Relaxed structures from a DFT study of an adatom of Ti on free-standing monolayer PdSe2 (pentagonal)

They can include metastable forms and reference structures, such as a clean host or a free molecule. Learned potentials proposed many of the starting structures, and made any amorphous part.

A slab (Pd24Se48Ti, charge +2), relaxed in HSE06:
73
Lattice="17.0428 11.6918 0 -17.0428 11.6918 0 0 0 17" pbc="T T F"
Se 14.187 10.221 6.912
Se -1.286 1.47 7.222
Se -14.154 10.198 7.205
Se 2.87 4.382 7.28
Se -12.555 13.112 7.27
Se -2.853 4.334 7.407
Se -1.261 7.279 7.442
Se 4.455 7.287 7.426
Se -8.515 10.14 7.408
Se 4.425 18.877 7.415
Se -6.92 7.201 7.463
Se -2.857 10.189 7.524
Se 2.838 10.205 7.527
Se -6.908 13.056 7.488
Se 4.431 13.086 7.531
Se -8.521 15.996 7.501
Se 8.548 15.979 7.517
Se 8.612 10.119 7.622
Se 10.152 13.042 7.551
Se 2.793 16.026 7.557
Se -1.269 13.144 7.654
Se -1.464 18.91 7.69
Se 10.171 7.213 7.764
Se -2.989 16.046 7.817
Pd -0.495 21.266 7.776
Pd -14.788 12.447 7.94
Pd 5.059 3.641 8.077
Pd -0.604 3.652 8.051
Pd 2.224 6.576 8.118
Pd -11.991 9.457 8.053
Pd -9.153 12.374 8.141
Pd 13.599 12.352 8.083
Pd -9.151 6.533 8.198
Pd -3.467 6.55 8.205
Pd -6.312 9.438 8.205
Pd -0.63 9.493 8.241
Pd 5.068 9.494 8.242
Pd 10.774 15.287 8.25
Pd 2.173 18.295 8.185
Pd 7.894 6.527 8.283
Pd -3.486 12.39 8.349
Pd 2.206 12.422 8.3
Pd 7.927 12.368 8.287
Pd -6.351 15.255 8.349
Pd 5.04 15.322 8.251
Pd -0.699 15.377 8.431
Se 0.022 0.085 8.616
Pd 10.759 9.45 8.571
Se 1.65 2.975 8.736
Se -11.396 11.697 8.788
Pd -3.623 18.236 8.763
Se 1.646 20.606 8.751
Se -4.011 2.897 8.905
Se 0.008 5.86 8.854
Se 5.64 5.852 8.898
Se -9.792 8.781 8.87
Se -9.808 14.596 8.904
Se -5.682 5.847 8.968
Se -4.092 8.769 8.971
Se 1.597 8.777 8.955
Se 7.266 8.759 9.026
Se -5.728 11.657 8.995
Se 5.684 11.715 9.008
Se 7.268 14.611 8.971
Se 1.556 14.663 9.048
Se 5.664 17.562 8.951
Ti -2.631 20.869 8.962
Se -0.002 11.705 9.053
Se 11.417 11.74 9.081
Se -0.011 17.635 9.113
Se -4.179 14.551 9.207
Se -5.861 17.41 9.301
Se -4.542 20.172 10.088

A slab (Pd24Se48Ti), relaxed in HSE06:
73
Lattice="17.0428 11.6918 0 -17.0428 11.6918 0 0 0 17" pbc="T T F"
Se -0.692 1.75 6.765
Se -2.88 4.343 7.778
Se 2.85 4.329 8.039
Se -6.946 7.231 8.004
Se -1.209 7.259 7.955
Se -8.537 10.161 8.038
Se -2.823 10.191 7.998
Se -12.652 13.051 8.086
Se -6.93 13.104 8.055
Se -1.227 13.113 8.103
Se -8.519 16.027 8.111
Se 4.417 7.236 8.152
Se 10.123 7.263 8.209
Se 2.836 10.155 8.152
Se 4.437 13.071 8.199
Se 2.845 15.994 8.183
Se 8.543 15.96 8.175
Se -2.827 16.055 8.162
Se 4.433 18.913 8.187
Se -14.244 10.126 8.285
Se 8.514 10.144 8.255
Se 14.27 10.186 8.308
Se 10.124 13.016 8.307
Se -1.218 19 8.299
Pd -0.556 3.681 8.357
Pd -3.438 6.563 8.611
Pd -6.302 9.467 8.727
Pd 5.042 3.603 8.808
Pd -9.126 6.529 8.839
Pd 2.187 6.536 8.836
Pd -0.624 9.474 8.782
Pd -9.149 12.393 8.788
Pd -3.458 12.405 8.78
Pd -6.301 15.321 8.845
Ti -1.28 1.213 8.913
Pd 7.888 6.542 8.901
Pd -11.982 9.456 8.892
Pd 5.039 9.455 8.924
Pd 2.204 12.382 8.898
Pd -0.619 15.328 8.902
Pd 5.068 15.307 8.923
Pd 10.783 15.301 8.856
Pd -14.827 12.389 8.971
Pd 7.869 12.379 8.969
Pd 13.498 12.354 9.027
Pd 2.229 18.214 8.965
Pd -3.451 18.269 8.972
Pd 10.715 9.47 9.055
Pd -0.574 21.175 9.168
Se -5.628 5.873 9.429
Se -4.071 8.771 9.427
Se -3.925 3.037 9.486
Se 1.543 2.974 9.473
Se -0.086 5.829 9.476
Se -9.735 8.776 9.545
Se -5.681 11.689 9.489
Se -9.775 14.612 9.542
Se 5.661 5.818 9.589
Se 1.566 8.763 9.593
Se -11.361 11.708 9.558
Se -0.033 11.694 9.581
Se -4.083 14.618 9.571
Se 1.594 14.611 9.646
Se -5.681 17.536 9.645
Se 5.712 17.539 9.635
Se 7.247 8.751 9.691
Se 5.647 11.682 9.689
Se 7.286 14.621 9.675
Se 0.009 17.534 9.707
Se 1.656 20.411 9.814
Se -4.07 20.486 9.766
Se 11.186 11.686 9.944
Se -16.803 11.59 10.235

A slab (Pd24Se48Ti), relaxed in HSE06:
73
Lattice="17.0428 11.6918 0 -17.0428 11.6918 0 0 0 17" pbc="T T F"
Se 14.331 10.202 6.696
Se -1.196 1.482 6.87
Se -2.861 4.34 7.087
Se -1.224 7.293 7.125
Se 2.905 4.373 7.161
Se -6.952 7.206 7.249
Se -2.835 10.198 7.222
Se -8.564 10.148 7.284
Se -12.58 13.083 7.257
Se -6.943 13.072 7.301
Se 4.504 7.296 7.364
Se -14.244 10.135 7.357
Se 2.914 10.22 7.428
Se -1.245 13.156 7.429
Se 8.524 15.964 7.418
Se -8.522 16.033 7.484
Se 4.393 18.897 7.495
Se 10.158 13.008 7.601
Se 4.476 13.088 7.561
Se 2.822 16.047 7.577
Pd 13.707 12.383 7.734
Se -2.924 16.083 7.662
Pd -0.616 3.673 7.753
Se 8.779 10.153 7.818
Se -1.459 18.953 7.782
Pd -3.442 6.564 7.865
Pd 2.243 6.58 7.949
Se 10.179 7.223 7.942
Pd -14.829 12.43 7.911
Pd 5.06 3.627 8.023
Pd -6.324 9.444 7.96
Pd -0.618 9.495 7.967
Pd -9.161 12.379 8.045
Pd 10.769 15.291 8.046
Pd -0.688 21.239 8.017
Pd -9.14 6.53 8.102
Pd -12.018 9.461 8.114
Pd -3.469 12.383 8.071
Pd 5.112 9.497 8.224
Pd 2.222 12.416 8.207
Pd -6.34 15.236 8.225
Pd 7.902 6.535 8.347
Pd 5.063 15.326 8.272
Pd -0.673 15.359 8.291
Pd 2.156 18.283 8.277
Pd 7.958 12.385 8.38
Se -0.072 0.161 8.494
Se -4.005 2.897 8.597
Se 1.588 2.989 8.555
Se -0.01 5.874 8.579
Se -4.082 8.767 8.646
Se -5.624 5.858 8.679
Se -5.703 11.652 8.735
Se -9.772 8.785 8.797
Se 1.582 8.773 8.753
Se -11.387 11.707 8.778
Se -0.022 11.69 8.836
Se -9.805 14.588 8.847
Pd -3.579 18.164 8.782
Se 5.628 5.839 8.855
Pd 10.877 9.348 8.888
Ti 13.713 9.782 8.939
Se 1.515 20.571 8.913
Se -4.131 14.523 8.975
Se 1.555 14.629 8.987
Se 7.311 14.637 8.955
Se 5.712 17.56 8.951
Se 7.294 8.773 9.084
Se 5.695 11.7 9.056
Se -0.027 17.571 9.102
Se -5.797 17.305 9.319
Se 12.099 11.481 9.418
Se -4.462 19.912 10.304

A slab (Pd24Se48Ti, charge -1, net moment 1 μB), relaxed in HSE06:
73
Lattice="17.0428 11.6918 0 -17.0428 11.6918 0 0 0 17" pbc="T T F"
Se -13.492 9.733 6.692
Se 4.365 18.867 8.136
Se 4.419 7.231 8.216
Se -8.525 10.101 8.235
Se -2.874 10.158 8.24
Se 2.833 10.165 8.162
Se -12.757 13.109 8.186
Se -6.914 13.084 8.202
Se -1.271 13.097 8.198
Se 4.439 13.089 8.167
Se -8.532 16.009 8.219
Se 2.819 16.028 8.228
Se -6.921 7.223 8.325
Se -1.272 7.24 8.292
Se 10.135 7.247 8.291
Se 8.552 10.162 8.279
Se -2.839 16.042 8.315
Se 8.54 16.004 8.294
Se -2.829 4.289 8.431
Se 2.714 4.319 8.44
Se 10.153 13.085 8.353
Se 14.297 10.186 8.542
Se -1.2 18.94 8.509
Pd -11.913 9.394 8.618
Ti -14.718 10.226 8.638
Se -1.165 1.397 8.704
Pd -9.161 12.367 8.84
Pd 5.051 9.47 8.918
Pd 2.218 12.395 8.895
Pd 5.047 15.309 8.942
Pd 4.995 3.618 8.973
Pd -9.158 6.537 9.016
Pd 7.893 6.544 8.97
Pd 2.207 6.607 9.02
Pd -6.309 9.466 9.02
Pd -0.643 9.494 8.953
Pd -3.479 12.395 8.967
Pd 7.904 12.392 8.996
Pd -6.318 15.311 8.976
Pd -0.627 15.3 9.008
Pd -3.476 6.548 9.075
Pd 10.754 9.468 9.075
Pd 10.74 15.316 9.105
Pd -3.455 18.241 9.128
Pd 2.209 18.199 9.137
Pd -0.632 3.699 9.321
Pd 13.611 12.398 9.274
Pd -14.833 12.544 9.327
Se -11.4 11.634 9.439
Pd -0.557 21.129 9.362
Se -0.004 11.721 9.649
Se -9.82 14.57 9.603
Se 5.667 5.852 9.686
Se -9.806 8.771 9.732
Se 7.254 8.772 9.697
Se 1.594 8.852 9.692
Se -5.703 11.714 9.71
Se 5.66 11.702 9.653
Se -4.103 14.615 9.726
Se 1.611 14.601 9.683
Se 7.25 14.617 9.715
Se 5.644 17.541 9.689
Se -5.693 5.865 9.829
Se -0.004 5.968 9.842
Se -4.083 8.798 9.76
Se -5.704 17.53 9.765
Se -4.101 2.953 9.92
Se 11.346 11.691 9.856
Se 0.018 17.456 9.894
Se -4.093 20.459 9.89
Se -16.946 11.645 10.138
Se 1.585 3.227 10.201
Se 1.583 20.283 10.308

A slab (Pd24Se48Ti, charge -1, net moment 1 μB), relaxed in HSE06:
73
Lattice="17.0428 11.6918 0 -17.0428 11.6918 0 0 0 17" pbc="T T F"
Se -0.641 1.887 6.694
Se -2.856 4.326 7.852
Se -6.933 7.225 8.047
Se -1.188 7.257 8.009
Se -2.823 10.195 8.041
Se 2.848 4.324 8.12
Se -8.526 10.161 8.059
Se -12.644 13.075 8.089
Se -6.916 13.113 8.093
Se 4.429 7.24 8.205
Se 2.835 10.159 8.214
Se -1.221 13.124 8.159
Se -8.508 16.034 8.164
Se 2.844 15.998 8.225
Se 8.537 15.963 8.204
Se -2.818 16.07 8.228
Se 4.432 18.917 8.217
Se 10.126 7.266 8.263
Se -14.232 10.121 8.292
Se 8.509 10.148 8.323
Se 14.31 10.238 8.307
Se 4.438 13.072 8.259
Se 10.121 12.997 8.383
Se -1.23 19.026 8.369
Pd -0.563 3.668 8.454
Ti -1.257 0.865 8.684
Pd -3.422 6.557 8.657
Pd -6.295 9.466 8.761
Pd -0.627 9.479 8.826
Pd -9.137 12.394 8.809
Pd -3.451 12.41 8.826
Pd 5.05 3.608 8.858
Pd -9.121 6.533 8.869
Pd 2.199 6.54 8.895
Pd -11.972 9.461 8.903
Pd -6.292 15.328 8.897
Pd 10.781 15.292 8.887
Pd 7.893 6.543 8.958
Pd 5.038 9.457 8.989
Pd -14.812 12.383 8.973
Pd 2.205 12.389 8.954
Pd 7.859 12.383 9.033
Pd -0.614 15.339 8.959
Pd 5.066 15.311 8.967
Pd 2.231 18.223 9
Pd -3.452 18.281 9.041
Pd 10.709 9.471 9.118
Pd 13.43 12.352 9.1
Pd -0.546 21.205 9.226
Se 1.515 2.941 9.51
Se -3.949 3.014 9.523
Se -0.061 5.836 9.533
Se -5.606 5.851 9.456
Se -4.069 8.771 9.467
Se -5.673 11.687 9.521
Se 5.666 5.821 9.646
Se -9.727 8.783 9.568
Se 1.555 8.76 9.639
Se -11.358 11.716 9.555
Se -0.03 11.698 9.633
Se -9.766 14.606 9.58
Se -4.077 14.621 9.624
Se 1.599 14.619 9.695
Se 7.285 14.634 9.717
Se -5.681 17.544 9.705
Se 5.716 17.546 9.664
Se 7.244 8.749 9.753
Se 5.639 11.686 9.759
Se 0.014 17.549 9.753
Se 1.679 20.427 9.847
Se -4.058 20.509 9.797
Se 11.139 11.673 10.049
Se -16.741 11.61 10.306

A slab (Pd24Se48Ti, net moment 2 μB), relaxed in HSE06:
73
Lattice="17.0428 11.6918 0 -17.0428 11.6918 0 0 0 17" pbc="T T F"
Se 14.221 10.374 6.737
Se -1.241 1.522 7.271
Se -14.154 10.169 7.416
Se -2.872 4.368 7.545
Se 2.877 4.381 7.456
Se -12.543 13.103 7.455
Se -1.259 7.301 7.641
Se 4.461 7.274 7.606
Se 4.432 18.893 7.564
Se -6.908 7.211 7.679
Se -8.503 10.141 7.656
Se 8.619 10.113 7.744
Se 2.838 10.203 7.694
Se 10.173 13.03 7.705
Se 4.427 13.08 7.692
Se 2.809 15.997 7.691
Se 8.557 15.976 7.68
Se -2.862 10.199 7.774
Se -6.905 13.058 7.754
Se -8.507 15.989 7.777
Pd -0.514 21.262 7.796
Se -1.292 13.152 7.899
Se -1.566 18.912 7.888
Se 10.165 7.157 8.025
Pd -14.796 12.436 8.08
Pd 13.638 12.402 8.067
Se -2.96 16.056 8.079
Pd -0.622 3.685 8.159
Pd 5.053 3.632 8.278
Pd 2.228 6.577 8.29
Pd -11.981 9.457 8.253
Pd 2.196 18.27 8.32
Pd -9.14 6.524 8.381
Pd -3.462 6.561 8.395
Pd 5.069 9.487 8.396
Pd -9.155 12.367 8.385
Pd 7.945 12.359 8.433
Pd 5.053 15.309 8.396
Pd 10.783 15.278 8.407
Pd 7.879 6.52 8.511
Pd -6.305 9.438 8.453
Pd -0.627 9.502 8.45
Pd 2.21 12.419 8.476
Pd -3.494 12.389 8.614
Pd -6.354 15.249 8.649
Pd -0.675 15.379 8.639
Se -0.012 0.116 8.715
Pd 10.751 9.414 8.724
Se 1.602 2.948 8.84
Ti -2.789 20.981 8.838
Se 1.604 20.54 8.9
Se -3.998 2.892 9.025
Se 0.016 5.864 9.026
Se -11.411 11.693 8.996
Se -5.663 5.824 9.145
Se 5.62 5.846 9.104
Se -9.793 8.759 9.083
Se 1.605 8.774 9.125
Se 5.701 11.703 9.147
Se 11.522 11.686 9.14
Se -9.832 14.582 9.138
Se 7.282 14.6 9.123
Se 5.663 17.552 9.089
Pd -3.659 18.186 9.053
Se -4.086 8.762 9.21
Se 7.271 8.776 9.176
Se 1.591 14.663 9.223
Se -0.006 17.658 9.244
Se -5.731 11.651 9.257
Se 0.013 11.709 9.258
Se -4.159 14.556 9.468
Se -5.889 17.404 9.629
Se -4.565 20.207 10.263

A slab (Pd24Se48Ti, charge -2), relaxed in HSE06:
73
Lattice="17.0428 11.6918 0 -17.0428 11.6918 0 0 0 17" pbc="T T F"
Se -0.672 2.083 6.663
Se 14.698 10.423 7.919
Se -2.888 4.369 8.033
Se 2.901 4.364 8.299
Se -1.208 7.294 8.289
Se -12.587 13.058 8.359
Pd -0.572 3.715 8.531
Se -6.951 7.209 8.469
Se 4.442 7.261 8.542
Se -8.527 10.145 8.508
Se -2.846 10.205 8.45
Ti 15.806 12.446 8.501
Se -6.918 13.089 8.537
Se 2.826 10.189 8.608
Se -1.253 13.137 8.627
Se -8.487 16.036 8.594
Se 10.117 7.221 8.728
Se -14.226 10.088 8.652
Se 8.49 10.151 8.688
Se 10.121 12.958 8.747
Se 4.427 13.085 8.732
Se 8.525 15.948 8.654
Se 2.834 16.007 8.723
Se -2.847 16.054 8.7
Se 4.422 18.903 8.691
Se -1.354 19.05 8.758
Pd -3.427 6.557 8.956
Pd 5.052 3.607 9.145
Pd 2.197 6.541 9.147
Pd 13.538 12.311 9.118
Pd -6.298 9.442 9.198
Pd -0.639 9.48 9.188
Pd -14.797 12.4 9.151
Pd -9.146 12.382 9.226
Pd 10.8 15.253 9.213
Pd -9.124 6.52 9.326
Pd -11.978 9.455 9.326
Pd -3.473 12.398 9.292
Pd 7.868 6.533 9.372
Pd 5.023 9.461 9.378
Pd 2.189 12.398 9.405
Pd -6.298 15.308 9.373
Pd -0.636 15.349 9.415
Pd 2.195 18.245 9.442
Pd -0.548 21.261 9.399
Pd 10.674 9.422 9.521
Pd 7.866 12.369 9.458
Pd 5.062 15.312 9.456
Se 1.502 2.958 9.584
Pd -3.53 18.246 9.551
Se -3.899 2.93 9.666
Se -0.071 5.806 9.738
Se -5.573 5.804 9.799
Se -4.062 8.74 9.86
Se -11.388 11.731 9.924
Se 5.622 5.807 9.996
Se 1.543 8.732 9.97
Se -9.737 8.775 10.016
Se -5.691 11.66 9.973
Se -9.794 14.602 9.959
Se 7.229 8.755 10.129
Se -0.046 11.679 10.059
Se -4.083 14.602 10.114
Se 5.716 17.545 10.144
Se -0.047 17.601 10.142
Se 5.644 11.668 10.192
Se 1.573 14.624 10.172
Se 7.293 14.616 10.176
Se -5.73 17.518 10.22
Se 1.607 20.472 10.229
Se 11.314 11.631 10.299
Se -16.841 11.754 10.337
Se -4.183 20.438 10.317

A slab (Pd24Se48Ti, charge +2), relaxed in rev-vdW-DF2:
73
Lattice="17.0348 11.7633 0 -17.0348 11.7633 0 0 0 18" pbc="T T F"
Se 14.134 10.287 7.387
Se -1.142 1.542 7.853
Se -2.814 4.447 8.004
Se -6.947 7.307 8.196
Se -1.213 7.351 8.185
Se 8.527 16.095 8.235
Se -1.377 18.938 8.249
Se -2.854 10.249 8.257
Se -14.261 10.27 8.335
Se -8.562 10.257 8.331
Se 10.17 13.131 8.252
Se -1.264 13.172 8.317
Se 4.477 13.151 8.315
Se 2.831 16.115 8.307
Se 4.415 19.043 8.279
Se 2.863 4.366 8.368
Se 4.489 7.292 8.443
Se 2.892 10.228 8.362
Pd 13.611 12.581 8.497
Se -12.657 13.167 8.488
Se -6.955 13.171 8.463
Se -2.968 16.084 8.45
Se 8.665 10.146 8.555
Se -8.527 16.105 8.582
Pd -0.743 21.277 8.649
Pd -0.621 3.706 8.838
Se 10.211 7.253 8.758
Pd -3.459 6.619 8.905
Pd 10.785 15.407 8.926
Pd -9.152 6.576 9.005
Pd -0.617 9.558 9.034
Pd 2.162 18.362 9.012
Pd 2.22 6.607 9.109
Pd -12.049 9.506 9.112
Pd -6.323 9.515 9.051
Pd -3.476 12.447 9.126
Pd 7.987 12.44 9.133
Pd -14.916 12.493 9.147
Pd 2.237 12.474 9.084
Pd -0.675 15.414 9.082
Pd 5.067 15.405 9.056
Pd 5.115 9.54 9.189
Pd -9.19 12.457 9.209
Pd 5.033 3.637 9.252
Pd -6.314 15.359 9.346
Pd 7.927 6.578 9.378
Pd 10.894 9.523 9.435
Pd -3.481 18.278 9.395
Se -3.96 2.99 9.541
Se 16.754 11.8 9.553
Se -5.679 5.895 9.693
Se -0.054 5.915 9.742
Ti 14.182 10.456 9.715
Se 1.417 20.595 9.72
Se 1.521 3.001 9.843
Se -9.793 8.797 9.809
Se -4.074 8.817 9.772
Se -0.002 11.783 9.843
Se 11.547 11.839 9.828
Se 1.572 14.716 9.82
Se 7.313 14.705 9.793
Se 5.663 17.648 9.813
Se -0.046 17.664 9.816
Se 1.595 8.848 9.863
Se -5.695 11.712 9.918
Se 5.725 11.798 9.89
Se 5.658 5.881 10.02
Se -11.417 11.716 9.972
Se -4.066 14.631 10.036
Se 7.31 8.841 10.079
Se -9.793 14.673 10.062
Se -5.656 17.523 10.253
Se -4.091 20.401 10.613

A slab (Pd24Se48Ti, charge +1, net moment 1 μB), relaxed in r2SCAN+rVV10:
73
Lattice="16.9274 11.692 0 -16.9274 11.692 0 0 0 18" pbc="T T F"
Se 14.131 10.334 7.231
Se -1.244 1.524 7.63
Se -14.098 10.164 7.748
Se 2.85 4.387 7.751
Se -12.447 13.102 7.759
Se -2.856 4.365 7.921
Se 4.446 7.29 7.903
Se -6.852 7.2 8.032
Se -1.243 7.299 7.98
Se -8.457 10.134 7.969
Se 2.819 10.214 8.034
Se -8.447 15.987 8.028
Se 4.394 18.884 7.956
Se 8.595 10.123 8.109
Se -2.848 10.203 8.117
Se -6.839 13.044 8.054
Se 10.141 13.034 8.1
Se 4.414 13.096 8.053
Se 2.77 16.023 8.106
Se 8.503 15.977 8.065
Se 10.14 7.176 8.321
Se -1.275 13.16 8.263
Se -1.57 18.95 8.314
Pd -0.583 21.276 8.345
Pd -14.691 12.437 8.423
Pd -0.599 3.674 8.542
Pd 13.551 12.384 8.52
Se -2.961 16.064 8.487
Pd 5.027 3.634 8.581
Pd 2.223 6.577 8.625
Pd -11.926 9.452 8.618
Pd 5.052 9.49 8.741
Pd -9.091 12.366 8.703
Pd 2.143 18.289 8.74
Pd -9.083 6.525 8.767
Pd 7.85 6.519 8.804
Pd -3.435 6.56 8.777
Pd -6.268 9.431 8.807
Pd -0.616 9.498 8.813
Pd 7.911 12.358 8.826
Pd 5.018 15.319 8.804
Pd 10.725 15.28 8.823
Pd 2.202 12.423 8.855
Pd -3.473 12.386 8.984
Pd -6.308 15.24 8.954
Se 0 0.115 9.087
Pd 10.727 9.415 9.118
Pd -0.68 15.381 9.055
Se 1.641 2.962 9.224
Se 1.572 20.584 9.33
Se 5.594 5.844 9.42
Se 0.021 5.859 9.403
Se -11.342 11.697 9.351
Ti -2.858 20.983 9.363
Se -3.943 2.896 9.466
Se -9.73 8.769 9.454
Se 1.618 8.767 9.501
Se 7.246 8.757 9.539
Se 5.665 11.697 9.538
Se -9.741 14.591 9.458
Se 7.242 14.593 9.541
Se 5.618 17.555 9.525
Pd -3.644 18.209 9.484
Se -5.632 5.832 9.568
Se -4.051 8.763 9.596
Se -5.716 11.644 9.628
Se 11.442 11.685 9.614
Se 0.01 11.697 9.654
Se 1.582 14.653 9.653
Se -0.013 17.642 9.699
Se -4.152 14.536 9.873
Se -5.884 17.383 9.96
Se -4.59 20.162 10.769

A slab (Pd24Se48Ti, charge +1, net moment 1 μB), relaxed in rev-vdW-DF2:
73
Lattice="17.0348 11.7633 0 -17.0348 11.7633 0 0 0 18" pbc="T T F"
Se 14.237 10.432 7.217
Se -1.243 1.544 7.711
Se 2.869 4.415 7.848
Se -14.184 10.238 7.834
Se -12.531 13.186 7.864
Se -2.866 4.396 8.006
Se 4.465 7.332 7.975
Se 4.423 19.011 8.024
Se -6.899 7.252 8.129
Se -1.256 7.344 8.077
Se -8.509 10.2 8.073
Se 8.646 10.189 8.135
Se 2.835 10.275 8.096
Se -6.891 13.123 8.148
Se 10.197 13.125 8.136
Se 4.433 13.178 8.092
Se -8.503 16.081 8.103
Se 2.791 16.124 8.143
Se 8.56 16.086 8.131
Se -2.867 10.263 8.21
Se -1.63 19.086 8.249
Se 10.196 7.216 8.347
Se -1.293 13.231 8.316
Pd -0.585 21.42 8.391
Pd -14.787 12.515 8.532
Se -2.976 16.161 8.515
Pd -0.601 3.699 8.65
Pd 13.636 12.452 8.573
Pd 5.058 3.659 8.687
Pd 2.234 6.618 8.724
Pd -12.006 9.512 8.722
Pd 5.082 9.548 8.804
Pd -9.153 12.442 8.816
Pd 2.148 18.4 8.78
Pd -9.145 6.566 8.861
Pd -3.46 6.597 8.883
Pd 7.898 6.56 8.87
Pd -6.309 9.49 8.922
Pd -0.62 9.556 8.909
Pd 7.96 12.433 8.872
Pd 2.214 12.5 8.914
Pd 5.047 15.411 8.859
Pd 10.791 15.372 8.899
Pd -6.347 15.337 9.033
Pd 10.799 9.472 9.133
Pd -3.497 12.462 9.072
Pd -0.686 15.471 9.092
Se -0.003 0.116 9.199
Se 1.648 2.98 9.35
Ti -2.878 21.074 9.306
Se 1.565 20.694 9.408
Se -3.977 2.895 9.549
Se 0.025 5.895 9.524
Se 5.635 5.884 9.522
Se -11.414 11.765 9.478
Pd -3.658 18.333 9.509
Se -9.802 8.816 9.571
Se 1.628 8.823 9.601
Se 7.294 8.814 9.603
Se 5.702 11.768 9.599
Se -9.806 14.682 9.572
Se 7.279 14.674 9.611
Se 5.649 17.652 9.611
Se -5.668 5.857 9.678
Se -4.081 8.81 9.715
Se -5.747 11.717 9.748
Se 11.514 11.747 9.657
Se 0.015 11.772 9.74
Se 1.586 14.744 9.712
Se -0.033 17.75 9.709
Se -4.173 14.635 9.95
Se -5.912 17.504 10.024
Se -4.59 20.315 10.783

A slab (Pd24Se48Ti), relaxed in rev-vdW-DF2:
73
Lattice="17.0348 11.7633 0 -17.0348 11.7633 0 0 0 18" pbc="T T F"
Se -13.533 9.966 7.266
Se 4.442 13.15 8.643
Se 4.4 18.966 8.592
Se 4.419 7.268 8.722
Se 10.138 7.289 8.741
Se -8.548 10.183 8.708
Se -2.87 10.225 8.742
Se 2.824 10.217 8.68
Se 8.547 10.216 8.742
Se -12.75 13.158 8.742
Se -6.924 13.163 8.711
Se -1.248 13.179 8.723
Se -8.538 16.096 8.717
Se 2.799 16.103 8.688
Se 8.529 16.107 8.743
Se -6.918 7.276 8.78
Se -1.259 7.29 8.796
Se 10.155 13.169 8.776
Se -2.828 16.127 8.765
Se -2.82 4.328 8.896
Se 2.728 4.339 8.913
Se -1.147 19.067 8.913
Ti 1.918 22.136 8.926
Se 14.306 10.247 8.955
Se -1.14 1.42 9.148
Pd -11.999 9.464 9.208
Pd -9.172 12.437 9.409
Pd 2.221 12.46 9.442
Pd 5.042 15.385 9.425
Pd 5 3.622 9.528
Pd -9.165 6.575 9.492
Pd 7.899 6.573 9.489
Pd -6.325 9.521 9.529
Pd -0.638 9.547 9.509
Pd 5.056 9.516 9.452
Pd 10.77 9.521 9.538
Pd -3.472 12.469 9.498
Pd 7.91 12.458 9.482
Pd -6.307 15.402 9.487
Pd -0.614 15.401 9.535
Pd -3.479 6.586 9.587
Pd 2.205 6.629 9.563
Pd 10.735 15.405 9.575
Pd 2.248 18.307 9.585
Pd -3.418 18.354 9.575
Pd 13.622 12.467 9.72
Pd -0.625 3.708 9.816
Pd -0.5 21.281 9.807
Pd -14.813 12.515 9.901
Se -11.409 11.682 10.085
Se 5.669 5.869 10.249
Se -9.845 8.812 10.232
Se 7.273 8.813 10.247
Se -0.002 11.781 10.248
Se 5.665 11.76 10.201
Se -9.798 14.657 10.208
Se 7.253 14.691 10.229
Se 5.634 17.626 10.201
Se -5.709 5.889 10.35
Se -4.092 8.841 10.306
Se 1.606 8.882 10.279
Se -5.707 11.772 10.268
Se 11.347 11.757 10.336
Se -4.085 14.705 10.269
Se 1.627 14.684 10.253
Se -5.67 17.636 10.264
Se -4.096 2.949 10.417
Se -0.017 5.988 10.411
Se 0.045 17.589 10.402
Se -4.058 20.572 10.375
Se 1.603 3.169 10.682
Se -16.991 11.732 10.734
Se 1.769 20.483 10.677

A slab (Pd24Se48Ti, charge -1, net moment 1 μB), relaxed in r2SCAN+rVV10:
73
Lattice="16.9274 11.692 0 -16.9274 11.692 0 0 0 18" pbc="T T F"
Se -0.557 1.839 7.184
Se -2.86 4.3 8.318
Se -1.178 7.238 8.414
Se -8.487 10.158 8.431
Se -2.815 10.188 8.405
Se -6.873 13.114 8.437
Se 2.793 4.321 8.536
Se -6.883 7.216 8.455
Se -12.58 13.071 8.487
Se -1.204 13.129 8.515
Se -8.471 16.045 8.514
Se 4.385 7.24 8.606
Se 10.059 7.28 8.621
Se 2.795 10.157 8.612
Se 14.295 10.357 8.612
Se 2.811 15.999 8.613
Se 8.476 15.955 8.643
Se -2.806 16.086 8.569
Se 4.403 18.918 8.605
Se -14.171 10.123 8.698
Se 8.432 10.16 8.712
Se 4.413 13.074 8.658
Se 10.081 13.004 8.837
Se -1.216 19.066 8.757
Pd -0.563 3.629 8.935
Pd -3.406 6.549 9.097
Pd -6.26 9.467 9.159
Pd -0.632 9.469 9.233
Pd -9.085 12.392 9.189
Pd -3.432 12.41 9.193
Ti 15.687 12.501 9.156
Pd 5.002 3.604 9.262
Pd -9.067 6.53 9.298
Pd 2.166 6.533 9.333
Pd 7.832 6.546 9.346
Pd -11.904 9.461 9.311
Pd -6.257 15.331 9.256
Pd -0.617 15.343 9.34
Pd 4.993 9.453 9.406
Pd -14.734 12.384 9.413
Pd 2.18 12.387 9.365
Pd 5.024 15.31 9.392
Pd 10.71 15.297 9.382
Pd 2.206 18.222 9.41
Pd -3.435 18.29 9.418
Pd 10.637 9.468 9.511
Pd 7.806 12.383 9.475
Pd 13.355 12.394 9.597
Pd -0.535 21.235 9.67
Se -5.585 5.866 9.942
Se -4.035 8.776 9.89
Se -5.65 11.692 9.914
Se 1.52 2.937 10.007
Se -0.093 5.82 9.999
Se -9.661 8.784 9.994
Se -11.295 11.712 9.982
Se -0.058 11.694 10.046
Se -9.694 14.603 9.978
Se -4.045 14.622 9.999
Se -3.914 3.024 10.073
Se 5.617 5.81 10.07
Se 1.54 8.757 10.09
Se 1.583 14.617 10.122
Se -5.656 17.542 10.091
Se 5.656 17.546 10.108
Se 7.198 8.743 10.18
Se 5.586 11.678 10.199
Se 7.231 14.627 10.188
Se -0.011 17.549 10.17
Se -4.032 20.507 10.186
Se 1.679 20.414 10.305
Se 11.067 11.645 10.517
Se -16.629 11.617 10.816
